Relaxed point defects in SiZnP2 (Pca21)

Each is one defect in a periodic cell, named by the atoms that it adds and removes. Nearby atoms may have rearranged, and its site needn't be the most stable one. Unless it was free, the lattice is the bulk crystal's, which may come from another functional.

One Si vacancy (P64Si31Zn32, charge -4), relaxed in r2SCAN:
127
Lattice="6.4626 -7.6001 0 -6.4626 -7.6001 0 0 0 -24.6524" pbc="T T T"
Si 0.391 -14.245 -24.625
Zn 0.443 -10.458 -24.626
Si -2.832 -8.545 -24.632
Si 3.634 -8.545 -24.627
Si 0.392 -6.648 -24.635
Zn -2.798 -4.751 -24.613
Zn 3.658 -4.75 -24.624
Zn 0.439 -2.851 -24.619
P 0.385 -14.184 -22.37
P -2.849 -8.611 -22.38
P 3.618 -8.622 -22.373
P 0.386 -6.581 -22.387
P 0.503 -10.537 -22.277
P -2.741 -4.691 -22.264
P 3.712 -4.682 -22.272
P 0.489 -2.921 -22.267
Zn -0.611 -8.566 -21.552
Si -0.625 -12.353 -21.51
Si 2.619 -10.461 -21.495
Si -3.853 -10.446 -21.516
Zn 2.608 -6.653 -21.514
Zn -3.854 -6.649 -21.48
Si -0.617 -4.756 -21.498
Zn -0.621 -0.955 -21.501
P -0.577 -12.419 -19.282
P -3.829 -10.37 -19.285
P 2.673 -10.405 -19.271
P -0.597 -4.851 -19.281
P -0.501 -8.514 -19.238
P -3.718 -6.694 -19.161
P 2.71 -6.724 -19.182
P -0.523 -0.899 -19.178
Zn -1.609 -10.448 -18.453
Si 1.614 -8.584 -18.451
Si -4.842 -8.507 -18.441
Si 4.845 -6.656 -18.449
Zn 1.61 -4.751 -18.45
Zn 1.62 -12.346 -18.312
Si -1.579 -6.713 -18.347
Zn -1.57 -2.877 -18.329
P 1.636 -8.638 -16.215
P -4.795 -8.537 -16.213
P 4.833 -6.604 -16.209
P -1.667 -6.388 -16.217
P -1.596 -10.449 -16.11
P 1.68 -4.645 -16.112
P 1.847 -12.22 -16.035
P -1.55 -3.098 -16.042
Zn 0.644 -14.108 -15.467
Si 0.577 -10.546 -15.515
Zn 3.917 -8.692 -15.487
Zn -2.554 -8.389 -15.473
Zn 0.526 -6.659 -15.536
Si 3.816 -4.727 -15.468
Si 0.52 -2.763 -15.504
P -2.654 -4.863 -13.315
P 0.596 -10.391 -13.214
P 3.821 -4.809 -13.189
P 0.602 -2.789 -13.205
P 0.726 -14.303 -13.052
P -2.541 -8.458 -13.054
P 3.929 -8.534 -13.067
P 0.698 -6.702 -13.103
Zn -0.43 -12.352 -12.399
Zn 2.824 -10.578 -12.427
Zn -3.667 -10.427 -12.397
Si -0.39 -8.552 -12.404
Si 2.835 -6.683 -12.407
Zn -0.533 -4.754 -12.438
Si -0.381 -0.946 -12.392
Si -3.574 -6.561 -12.332
P -0.372 -8.624 -10.095
P 2.853 -6.588 -10.097
P -0.378 -1.028 -10.085
P -0.499 -12.285 -9.976
P -3.726 -10.519 -9.972
P 2.734 -10.519 -9.98
P -3.636 -6.617 -10.031
P -0.498 -4.687 -9.989
Zn 0.617 -14.252 -9.268
Si 0.619 -10.453 -9.262
Zn -2.591 -8.563 -9.275
Zn 3.861 -8.56 -9.292
Zn 0.628 -6.642 -9.296
Si -2.627 -4.762 -9.274
Si 3.841 -4.751 -9.266
Si 0.605 -2.867 -9.262
P 0.593 -10.389 -6.987
P -2.63 -4.811 -6.999
P 3.828 -4.818 -6.991
P 0.6 -2.786 -6.99
P 0.512 -14.31 -6.879
P -2.712 -8.496 -6.877
P 3.743 -8.49 -6.891
P 0.516 -6.714 -6.897
Zn 1.623 -12.348 -6.183
Zn -1.612 -10.455 -6.167
Si 1.612 -8.55 -6.169
Si -4.847 -8.548 -6.165
Si 4.841 -6.653 -6.166
Si -1.618 -6.647 -6.175
Zn 1.617 -4.751 -6.185
Zn -1.611 -2.851 -6.181
P -4.857 -8.619 -3.898
P 1.604 -8.621 -3.902
P -1.631 -6.583 -3.908
P 4.83 -6.585 -3.901
P 1.531 -12.282 -3.812
P -1.697 -10.518 -3.803
P 1.529 -4.683 -3.814
P -1.697 -2.914 -3.811
Si -0.595 -12.352 -3.077
Si -3.828 -10.452 -3.077
Si 2.637 -10.45 -3.075
Zn -0.615 -8.547 -3.073
Zn -3.847 -6.647 -3.07
Zn 2.614 -6.649 -3.072
Si -0.598 -4.748 -3.081
Zn -0.614 -0.948 -3.071
P -0.607 -12.408 -0.827
P -3.83 -10.39 -0.827
P 2.64 -10.391 -0.824
P -0.603 -4.805 -0.829
P -0.691 -8.497 -0.722
P -3.932 -6.71 -0.717
P 2.532 -6.713 -0.723
P -0.69 -0.891 -0.719

One Si vacancy (P64Si31Zn32, charge -3, atomic moments summing to 0.5 μB), relaxed in r2SCAN:
127
Lattice="6.4626 -7.6001 0 -6.4626 -7.6001 0 0 0 -24.6524" pbc="T T T"
Si 0.392 -14.245 -24.639
Zn 0.445 -10.457 -24.632
Si -2.828 -8.546 -24.641
Si 3.635 -8.545 -24.636
Si 0.392 -6.648 -24.643
Zn -2.799 -4.753 -24.626
Zn 3.663 -4.753 -24.626
Zn 0.441 -2.852 -24.627
P 0.389 -14.183 -22.382
P -2.838 -8.614 -22.384
P 3.626 -8.62 -22.378
P 0.391 -6.58 -22.39
P 0.514 -10.531 -22.279
P -2.734 -4.69 -22.27
P 3.725 -4.687 -22.264
P 0.499 -2.924 -22.27
Zn -0.605 -8.564 -21.557
Si -0.605 -12.35 -21.522
Si 2.631 -10.458 -21.51
Si -3.841 -10.448 -21.524
Zn -3.853 -6.652 -21.51
Zn 2.611 -6.655 -21.522
Si -0.609 -4.756 -21.51
Zn -0.613 -0.955 -21.522
P -0.543 -12.411 -19.281
P -3.815 -10.379 -19.288
P 2.703 -10.393 -19.276
P -0.589 -4.846 -19.289
P -0.479 -8.514 -19.237
P -3.698 -6.712 -19.188
P 2.735 -6.714 -19.181
P -0.496 -0.892 -19.191
Zn -1.595 -10.447 -18.469
Si 1.635 -8.574 -18.46
Si -4.824 -8.518 -18.45
Si 4.877 -6.652 -18.459
Zn 1.614 -4.752 -18.456
Zn 1.695 -12.351 -18.374
Si -1.568 -6.713 -18.374
Zn -1.543 -2.861 -18.35
P -4.776 -8.593 -16.212
P 1.647 -8.595 -16.211
P 4.872 -6.582 -16.212
P -1.709 -6.392 -16.239
P -1.538 -10.479 -16.122
P 1.681 -4.655 -16.113
P -1.571 -3.054 -16.065
P 1.753 -12.282 -16.045
Zn 3.939 -8.644 -15.469
Zn -2.518 -8.418 -15.474
Zn 0.486 -6.634 -15.498
Si 0.505 -2.789 -15.488
Zn 0.654 -14.22 -15.395
Si 0.62 -10.477 -15.44
Si 3.827 -4.728 -15.449
P -2.743 -4.841 -13.343
P 0.582 -10.38 -13.169
P 3.813 -4.799 -13.18
P 0.571 -2.796 -13.196
P -2.559 -8.456 -13.06
P 3.901 -8.525 -13.063
P 0.667 -6.691 -13.088
P 0.701 -14.318 -13.022
Zn -0.6 -4.743 -12.453
Zn -0.441 -12.355 -12.379
Zn 2.805 -10.554 -12.377
Zn -3.689 -10.42 -12.39
Si -0.418 -8.538 -12.38
Si 2.815 -6.668 -12.395
Si -0.414 -0.956 -12.371
Si -3.601 -6.564 -12.325
P -0.383 -8.621 -10.083
P 2.844 -6.585 -10.094
P -0.388 -1.028 -10.078
P -0.498 -12.286 -9.969
P -3.732 -10.516 -9.977
P 2.732 -10.516 -9.963
P -3.638 -6.613 -10.031
P -0.512 -4.687 -10.002
Zn 0.615 -14.255 -9.255
Si 0.613 -10.45 -9.253
Zn -2.6 -8.562 -9.26
Zn 3.855 -8.554 -9.282
Zn 0.622 -6.638 -9.29
Si -2.631 -4.761 -9.264
Si 3.837 -4.747 -9.265
Si 0.6 -2.868 -9.262
P 0.589 -10.393 -6.984
P -2.634 -4.814 -6.996
P 3.826 -4.818 -6.995
P 0.593 -2.792 -6.991
P 0.513 -14.313 -6.876
P -2.714 -8.497 -6.876
P 3.743 -8.489 -6.89
P 0.515 -6.712 -6.896
Zn 1.621 -12.35 -6.175
Zn -1.615 -10.456 -6.165
Si -4.849 -8.553 -6.168
Si 1.611 -8.551 -6.174
Si 4.841 -6.652 -6.167
Si -1.619 -6.649 -6.173
Zn 1.617 -4.751 -6.181
Zn -1.615 -2.852 -6.177
P -4.858 -8.624 -3.902
P 1.605 -8.621 -3.908
P -1.63 -6.586 -3.908
P 4.829 -6.587 -3.903
P 1.532 -12.285 -3.81
P -1.697 -10.519 -3.804
P 1.53 -4.687 -3.814
P -1.697 -2.915 -3.811
Si -0.596 -12.353 -3.081
Si -3.827 -10.456 -3.079
Si 2.637 -10.451 -3.082
Zn -0.613 -8.55 -3.077
Zn -3.846 -6.652 -3.075
Zn 2.614 -6.651 -3.074
Si -0.597 -4.75 -3.084
Zn -0.614 -0.949 -3.074
P -0.605 -12.406 -0.829
P -3.826 -10.394 -0.826
P 2.64 -10.392 -0.828
P -0.602 -4.805 -0.831
P -0.688 -8.499 -0.725
P -3.93 -6.712 -0.722
P 2.533 -6.712 -0.723
P -0.69 -0.894 -0.722

One interstitial P atom (P65Si32Zn32, charge +1), loosely relaxed in r2SCAN:
129
Lattice="6.4626 -7.6001 0 -6.4626 -7.6001 0 0 0 -24.6524" pbc="T T T"
Zn 0.473 -10.423 -24.629
Zn -2.786 -4.664 -24.644
P 2.254 -8.811 -22.653
P 4.17 -8.023 -22.67
P 0.465 -14.16 -22.409
P -2.895 -8.613 -22.396
P 0.267 -6.586 -22.394
P 3.614 -4.71 -22.317
P -2.777 -4.626 -22.268
P 0.49 -2.932 -22.313
P 0.257 -10.683 -22.221
Si -0.766 -12.507 -21.522
Si -3.878 -10.447 -21.542
Zn -0.705 -8.591 -21.54
Zn -3.811 -6.615 -21.53
Zn 2.469 -6.555 -21.494
Si -0.661 -4.709 -21.517
Zn -0.376 -0.956 -21.453
Si 2.325 -10.639 -21.381
P -0.657 -12.48 -19.282
P -3.855 -10.418 -19.296
P -0.624 -4.838 -19.279
P 2.568 -10.446 -19.195
P -0.566 -8.525 -19.188
P 2.675 -6.772 -19.18
P -3.781 -6.739 -19.183
P -0.541 -0.933 -19.15
Zn -1.652 -10.497 -18.467
Si -1.653 -6.68 -18.457
Zn 1.588 -4.784 -18.469
Zn -1.651 -2.897 -18.458
Zn 1.548 -12.426 -18.413
Si -4.863 -8.586 -18.446
Si 1.55 -8.59 -18.433
Si 4.803 -6.7 -18.438
P -4.852 -8.646 -16.202
P 1.595 -8.64 -16.192
P -1.633 -6.611 -16.209
P 4.823 -6.621 -16.196
P 1.662 -12.323 -16.082
P -1.556 -10.55 -16.121
P 1.671 -4.719 -16.121
P -1.557 -2.946 -16.115
Zn 0.582 -14.292 -15.38
Si 0.566 -10.481 -15.382
Zn -2.638 -8.588 -15.388
Zn 3.815 -8.592 -15.383
Zn 0.58 -6.674 -15.382
Si -2.661 -4.778 -15.384
Si 3.8 -4.777 -15.388
Si 0.575 -2.884 -15.391
P 0.59 -10.407 -13.137
P -2.639 -4.819 -13.137
P 3.825 -4.818 -13.14
P 0.595 -2.81 -13.143
P 0.685 -14.325 -13.036
P -2.54 -8.508 -13.042
P 3.918 -8.508 -13.038
P 0.688 -6.721 -13.037
Zn -0.439 -12.364 -12.309
Zn -3.668 -10.459 -12.311
Zn 2.79 -10.461 -12.31
Si -0.4 -8.561 -12.315
Si -3.634 -6.669 -12.321
Si 2.829 -6.667 -12.319
Zn -0.438 -4.764 -12.31
Si -0.402 -0.965 -12.318
P -0.379 -8.62 -10.05
P -3.614 -6.59 -10.055
P 2.849 -6.589 -10.053
P -0.385 -1.017 -10.053
P -0.486 -12.291 -9.949
P -3.719 -10.512 -9.949
P 2.748 -10.516 -9.947
P -0.487 -4.692 -9.949
Zn 0.629 -14.248 -9.234
Si 0.621 -10.456 -9.229
Zn -2.601 -8.553 -9.238
Zn 3.857 -8.554 -9.229
Zn 0.629 -6.649 -9.233
Si -2.61 -4.75 -9.23
Si 3.851 -4.746 -9.237
Si 0.615 -2.851 -9.235
P 0.596 -10.388 -6.978
P -2.631 -4.814 -6.977
P 3.832 -4.805 -6.986
P 0.595 -2.773 -6.987
P 0.542 -14.299 -6.878
P -2.685 -8.483 -6.885
P 3.766 -8.481 -6.873
P 0.535 -6.706 -6.879
Zn 1.626 -12.338 -6.158
Zn -1.609 -10.448 -6.163
Si -4.817 -8.54 -6.185
Si 1.629 -8.548 -6.176
Si -1.597 -6.642 -6.162
Si 4.866 -6.635 -6.177
Zn 1.617 -4.733 -6.198
Zn -1.612 -2.849 -6.173
P -4.797 -8.58 -3.931
P 1.613 -8.6 -3.92
P -1.604 -6.574 -3.9
P 4.858 -6.571 -3.919
P 1.549 -12.264 -3.799
P -1.678 -10.496 -3.806
P 1.535 -4.644 -3.844
P -1.683 -2.9 -3.818
Zn 2.622 -6.609 -3.184
Zn -0.548 -0.939 -3.195
Si -0.58 -12.33 -3.096
Si -3.811 -10.428 -3.109
Si 2.652 -10.424 -3.101
Zn -0.591 -8.535 -3.079
Zn -3.809 -6.611 -3.081
Si -0.582 -4.729 -3.103
P -0.564 -12.388 -0.831
P -3.82 -10.357 -0.848
P 2.679 -10.296 -0.838
P 2.511 -6.588 -0.83
P -0.601 -4.79 -0.838
P -0.596 -0.864 -0.838
P -0.682 -8.487 -0.714
P -3.87 -6.645 -0.719
Si 3.728 -8.344 -0.208
Si 0.451 -14.23 -0.035
Si -2.828 -8.518 -0.015
Si 0.398 -6.637 -0.031
Zn 3.687 -4.705 -0.046
Zn 0.446 -2.844 -0.038

One interstitial P atom (P65Si32Zn32, charge +3), loosely relaxed in r2SCAN:
129
Lattice="6.4626 -7.6001 0 -6.4626 -7.6001 0 0 0 -24.6524" pbc="T T T"
P 0.122 -6.593 -22.484
P 0.421 -14.144 -22.443
P 3.262 -8.667 -22.42
P -2.885 -8.572 -22.434
P 3.712 -4.533 -22.382
P 0.391 -10.558 -22.295
P -2.791 -4.646 -22.325
P 0.475 -2.954 -22.318
Zn 2.269 -6.275 -21.977
Si -3.869 -10.38 -21.57
Zn -0.698 -8.613 -21.554
Zn -3.838 -6.618 -21.558
Si -0.659 -12.397 -21.54
Si 2.453 -10.57 -21.473
Si -0.705 -4.723 -21.55
Zn -0.167 -0.95 -21.439
P 4.131 -7.363 -20.978
P -0.577 -12.457 -19.292
P 2.64 -10.482 -19.263
P -3.774 -10.419 -19.328
P -0.568 -4.872 -19.321
P -0.52 -8.524 -19.216
P 2.818 -6.896 -19.21
P -3.724 -6.757 -19.206
P -0.469 -0.962 -19.077
Zn -1.576 -10.493 -18.465
Si -1.605 -6.692 -18.457
Zn 1.627 -4.745 -18.535
Zn -1.602 -2.95 -18.456
Zn 1.625 -12.442 -18.43
Si 1.578 -8.691 -18.442
Si -4.756 -8.604 -18.432
Si 4.95 -6.667 -18.341
P -4.794 -8.66 -16.204
P 1.645 -8.649 -16.21
P -1.584 -6.623 -16.22
P 1.741 -4.757 -16.177
P 1.716 -12.329 -16.107
P -1.51 -10.556 -16.13
P 4.9 -6.635 -16.136
P -1.51 -2.965 -16.124
Si 0.612 -10.496 -15.384
Zn -2.565 -8.594 -15.375
Zn 3.858 -8.624 -15.378
Zn 0.626 -6.679 -15.389
Si -2.615 -4.795 -15.385
Si 3.854 -4.781 -15.387
Si 0.627 -2.912 -15.419
Zn 0.672 -14.296 -15.348
P 3.843 -4.829 -13.151
P 0.632 -2.844 -13.169
P 0.626 -10.431 -13.147
P 0.719 -6.736 -13.054
P -2.603 -4.839 -13.145
P 0.72 -14.34 -13.026
P -2.514 -8.527 -13.042
P 3.947 -8.533 -13.043
Zn -0.416 -12.383 -12.314
Zn -3.643 -10.475 -12.31
Zn 2.828 -10.488 -12.309
Si -0.365 -8.579 -12.326
Si -3.6 -6.684 -12.316
Si 2.859 -6.686 -12.328
Zn -0.404 -4.787 -12.312
Si -0.366 -0.993 -12.335
P -0.371 -8.623 -10.065
P -3.602 -6.597 -10.058
P 2.858 -6.6 -10.067
P -0.37 -1.029 -10.07
P -0.481 -12.298 -9.96
P -3.707 -10.516 -9.954
P 2.755 -10.518 -9.953
P -0.478 -4.695 -9.959
Zn 0.635 -14.251 -9.248
Si 0.623 -10.462 -9.239
Zn -2.595 -8.556 -9.234
Zn 3.869 -8.558 -9.241
Zn 0.636 -6.649 -9.245
Si -2.606 -4.753 -9.24
Si 3.854 -4.754 -9.245
Si 0.625 -2.861 -9.238
P 0.59 -10.389 -6.987
P -2.636 -4.812 -6.99
P 3.824 -4.813 -6.995
P 0.593 -2.789 -6.986
P 0.521 -14.305 -6.892
P -2.713 -8.487 -6.883
P 3.75 -8.481 -6.888
P 0.52 -6.709 -6.891
Zn 1.617 -12.345 -6.197
Zn -1.619 -10.449 -6.2
Si -4.851 -8.543 -6.186
Si 1.616 -8.547 -6.185
Si -1.617 -6.647 -6.181
Si 4.848 -6.644 -6.182
Zn 1.616 -4.751 -6.198
Zn -1.619 -2.844 -6.205
P -4.878 -8.599 -3.926
P 1.588 -8.597 -3.918
P -1.646 -6.582 -3.923
P 4.821 -6.578 -3.917
P 1.521 -12.269 -3.824
P -1.719 -10.509 -3.835
P 1.51 -4.673 -3.829
P -1.72 -2.896 -3.838
Si -0.612 -12.333 -3.133
Si -3.852 -10.432 -3.139
Si 2.615 -10.43 -3.126
Zn -0.631 -8.553 -3.144
Zn -3.856 -6.635 -3.136
Zn 2.61 -6.63 -3.143
Si -0.627 -4.732 -3.144
Zn -0.63 -0.948 -3.136
P -0.62 -12.378 -0.864
P -3.881 -10.355 -0.876
P -0.654 -4.765 -0.883
P 2.596 -10.351 -0.839
P -0.749 -8.5 -0.778
P -3.958 -6.67 -0.766
P 2.466 -6.646 -0.742
P -0.73 -0.874 -0.733
Si 0.371 -14.226 -0.068
Si -2.881 -8.516 -0.062
Si 3.59 -8.472 -0.111
Si 0.287 -6.633 -0.109
Zn -2.842 -4.715 -0.056
Zn 3.637 -4.69 -0.122
Zn 0.396 -2.829 -0.053
Zn 0.398 -10.421 -0.034

One interstitial P atom (P65Si32Zn32, charge -1), loosely relaxed in r2SCAN:
129
Lattice="6.4626 -7.6001 0 -6.4626 -7.6001 0 0 0 -24.6524" pbc="T T T"
Zn 0.468 -10.418 -24.577
Si 0.395 -6.634 -24.642
Zn 3.669 -4.754 -24.645
Zn -2.784 -4.668 -24.64
P 4.217 -7.941 -22.651
P 2.197 -8.706 -22.52
P 0.483 -14.174 -22.413
P -2.905 -8.586 -22.397
P 0.132 -6.51 -22.387
P 3.55 -4.759 -22.272
P -2.821 -4.571 -22.271
P 0.504 -2.919 -22.324
P 0.195 -10.693 -22.215
Si -0.805 -12.542 -21.561
Si -3.858 -10.442 -21.581
Zn -0.692 -8.596 -21.561
Zn -3.804 -6.581 -21.565
Si -0.728 -4.649 -21.572
Si 2.296 -10.568 -21.462
Zn -0.395 -0.978 -21.496
Zn 2.306 -6.563 -21.437
P -0.658 -12.491 -19.302
P -3.853 -10.403 -19.318
P -0.62 -4.818 -19.312
P 2.57 -10.442 -19.242
P -0.56 -8.517 -19.192
P -3.772 -6.733 -19.201
P -0.534 -0.934 -19.171
P 2.671 -6.763 -19.144
Zn 1.557 -12.408 -18.466
Zn -1.649 -10.5 -18.504
Si -4.86 -8.58 -18.47
Si 1.56 -8.598 -18.457
Si -1.642 -6.664 -18.492
Si 4.807 -6.703 -18.461
Zn 1.592 -4.763 -18.488
Zn -1.658 -2.893 -18.481
P 1.597 -8.651 -16.2
P -4.847 -8.643 -16.211
P -1.62 -6.613 -16.229
P 4.832 -6.631 -16.206
P 1.671 -12.331 -16.11
P -1.552 -10.549 -16.135
P 1.676 -4.719 -16.124
P -1.554 -2.946 -16.12
Zn 0.585 -14.291 -15.392
Si 0.573 -10.493 -15.405
Zn -2.633 -8.584 -15.399
Zn 3.814 -8.593 -15.391
Zn 0.588 -6.682 -15.394
Si -2.653 -4.786 -15.409
Si 3.812 -4.783 -15.41
Si 0.58 -2.883 -15.408
P 0.593 -10.415 -13.152
P -2.637 -4.823 -13.152
P 3.826 -4.822 -13.154
P 0.598 -2.811 -13.152
P 0.693 -14.329 -13.04
P -2.532 -8.514 -13.043
P 3.921 -8.517 -13.037
P 0.693 -6.725 -13.039
Zn -0.439 -12.368 -12.319
Zn -3.668 -10.466 -12.317
Zn 2.789 -10.471 -12.312
Si -0.391 -8.57 -12.322
Si -3.625 -6.672 -12.327
Si 2.836 -6.67 -12.326
Zn -0.439 -4.765 -12.319
Si -0.397 -0.969 -12.324
P -0.371 -8.626 -10.057
P -3.607 -6.595 -10.06
P 2.854 -6.591 -10.059
P -0.381 -1.026 -10.058
P -0.482 -12.296 -9.956
P -3.716 -10.519 -9.952
P -0.482 -4.695 -9.955
P 2.75 -10.523 -9.947
Zn 0.632 -14.254 -9.232
Si 0.624 -10.462 -9.224
Zn -2.594 -8.558 -9.237
Zn 3.86 -8.557 -9.227
Zn 0.633 -6.653 -9.229
Si -2.604 -4.756 -9.227
Si 3.857 -4.75 -9.233
Si 0.62 -2.856 -9.227
P 0.601 -10.386 -6.977
P -2.629 -4.817 -6.979
P 3.833 -4.809 -6.987
P 0.604 -2.781 -6.982
P 0.548 -14.306 -6.88
P -2.674 -8.48 -6.893
P 3.772 -8.48 -6.877
P 0.547 -6.709 -6.876
Si 1.64 -8.552 -6.153
Si -4.802 -8.546 -6.177
Si -1.586 -6.64 -6.152
Si 4.871 -6.634 -6.163
Zn 1.626 -4.737 -6.157
Zn -1.61 -2.85 -6.16
Zn 1.624 -12.339 -6.141
Zn -1.607 -10.449 -6.15
P -4.79 -8.588 -3.937
P 1.628 -8.608 -3.906
P -1.597 -6.569 -3.9
P 4.854 -6.571 -3.919
P 1.554 -12.259 -3.792
P -1.664 -10.498 -3.803
P 1.55 -4.652 -3.817
P -1.679 -2.9 -3.821
Zn -0.538 -0.934 -3.191
Si -0.576 -12.339 -3.067
Si -3.795 -10.43 -3.087
Zn -0.581 -8.531 -3.059
Zn -3.808 -6.614 -3.068
Zn 2.625 -6.621 -3.11
Si -0.574 -4.721 -3.085
Si 2.669 -10.427 -3.048
P -0.589 -0.865 -0.883
P -0.576 -12.39 -0.816
P -3.8 -10.377 -0.836
P 2.664 -10.303 -0.8
P 2.525 -6.657 -0.775
P -0.591 -4.788 -0.837
P -0.681 -8.484 -0.706
P -3.869 -6.65 -0.721
Si 3.776 -8.411 -0.069
Si 0.441 -14.25 -0.037
Si -2.825 -8.518 -0.007
Zn 0.448 -2.819 -0.046

One interstitial P atom (P65Si32Zn32, charge -3), loosely relaxed in r2SCAN:
129
Lattice="6.4626 -7.6001 0 -6.4626 -7.6001 0 0 0 -24.6524" pbc="T T T"
Zn -2.802 -4.744 -24.588
Si -2.771 -8.372 -24.517
Si 0.345 -6.69 -24.464
P -1.546 -6.648 -23.211
P 0.326 -14.197 -22.42
P 3.714 -8.647 -22.408
P 0.4 -10.414 -22.284
P -3.019 -8.735 -22.285
P 3.775 -4.69 -22.297
P 0.405 -3.12 -22.311
P 0.924 -6.632 -22.22
P -2.932 -4.543 -22.181
Si -0.718 -5.049 -21.741
Si -0.595 -12.313 -21.594
Si 2.485 -10.308 -21.553
Zn -0.664 -8.407 -21.626
Zn -3.923 -6.626 -21.586
Si 2.479 -3.006 -21.554
Zn -0.539 -1.074 -21.623
Zn 3.034 -6.675 -21.425
P -0.649 -4.887 -19.416
P -0.592 -12.432 -19.328
P -3.871 -10.461 -19.294
P 2.586 -10.338 -19.308
P -0.552 -8.489 -19.22
P -3.787 -6.745 -19.201
P -0.522 -0.928 -19.229
P 2.75 -6.713 -19.13
Zn -1.637 -2.913 -18.582
Zn 1.617 -12.347 -18.538
Zn -1.637 -10.473 -18.546
Si -4.863 -8.602 -18.506
Si 1.582 -8.535 -18.473
Si -1.654 -6.664 -18.508
Si 4.872 -6.678 -18.48
Zn 1.526 -4.794 -18.517
P 1.691 -12.289 -16.16
P -1.539 -10.526 -16.163
P -4.847 -8.628 -16.236
P 1.602 -8.604 -16.214
P -1.637 -6.593 -16.237
P 4.885 -6.587 -16.212
P -1.533 -2.935 -16.185
P 1.675 -4.717 -16.14
Zn 3.842 -8.568 -15.454
Zn 0.626 -14.25 -15.402
Si 0.586 -10.461 -15.431
Zn -2.632 -8.569 -15.423
Zn 0.566 -6.658 -15.4
Si -2.646 -4.752 -15.434
Si 3.82 -4.76 -15.434
Si 0.589 -2.869 -15.438
P 0.594 -10.394 -13.168
P -2.631 -4.799 -13.168
P 3.829 -4.801 -13.168
P 0.589 -2.792 -13.173
P -2.54 -8.497 -13.057
P 3.921 -8.5 -13.076
P 0.701 -14.308 -13.048
P 0.688 -6.708 -13.045
Zn -0.439 -12.35 -12.331
Zn -3.676 -10.449 -12.329
Zn 2.792 -10.448 -12.326
Si -0.401 -8.553 -12.335
Si 2.836 -6.652 -12.348
Si -3.623 -6.65 -12.339
Zn -0.44 -4.745 -12.323
Si -0.403 -0.948 -12.343
P -0.386 -8.61 -10.069
P -3.616 -6.581 -10.07
P 2.845 -6.582 -10.078
P -0.386 -1.007 -10.076
P -0.496 -12.283 -9.964
P -3.725 -10.505 -9.962
P 2.739 -10.505 -9.958
P -0.496 -4.681 -9.958
Zn 0.625 -14.245 -9.232
Si 0.61 -10.443 -9.23
Zn -2.607 -8.548 -9.229
Zn 3.857 -8.545 -9.235
Zn 0.626 -6.644 -9.232
Si -2.617 -4.741 -9.233
Si 3.845 -4.743 -9.242
Si 0.61 -2.842 -9.231
P 0.587 -10.373 -6.985
P -2.647 -4.803 -6.986
P 3.82 -4.804 -6.997
P 0.587 -2.779 -6.989
P 0.523 -14.304 -6.879
P -2.71 -8.472 -6.879
P 3.753 -8.472 -6.887
P 0.518 -6.7 -6.883
Zn -1.625 -10.443 -6.151
Si 1.621 -8.536 -6.157
Si 4.851 -6.631 -6.151
Zn 1.613 -4.736 -6.154
Zn -1.626 -2.84 -6.152
Zn 1.607 -12.333 -6.143
Si -4.841 -8.545 -6.149
Si -1.615 -6.63 -6.14
P -4.858 -8.606 -3.905
P 1.606 -8.591 -3.912
P -1.624 -6.559 -3.899
P 4.839 -6.566 -3.906
P 1.533 -12.258 -3.802
P -1.707 -10.5 -3.815
P 1.55 -4.659 -3.823
P -1.705 -2.893 -3.82
Si -0.597 -12.322 -3.075
Si 2.634 -10.416 -3.069
Zn -0.61 -8.543 -3.07
Zn -3.855 -6.635 -3.075
Zn 2.625 -6.624 -3.055
Si -0.57 -4.708 -3.078
Zn -0.615 -0.938 -3.067
Si -3.826 -10.432 -3.035
P -0.593 -4.824 -0.865
P -0.624 -12.39 -0.831
P 2.638 -10.371 -0.828
P -3.807 -10.292 -0.803
P -0.666 -8.52 -0.753
P -3.989 -6.663 -0.751
P 2.507 -6.667 -0.728
P -0.71 -0.906 -0.726
Si 0.355 -14.248 -0.038
Zn 0.435 -10.443 -0.005
Si 3.609 -8.492 -0.023
Zn 3.622 -4.711 -0.025
Zn 0.451 -2.877 -0.025
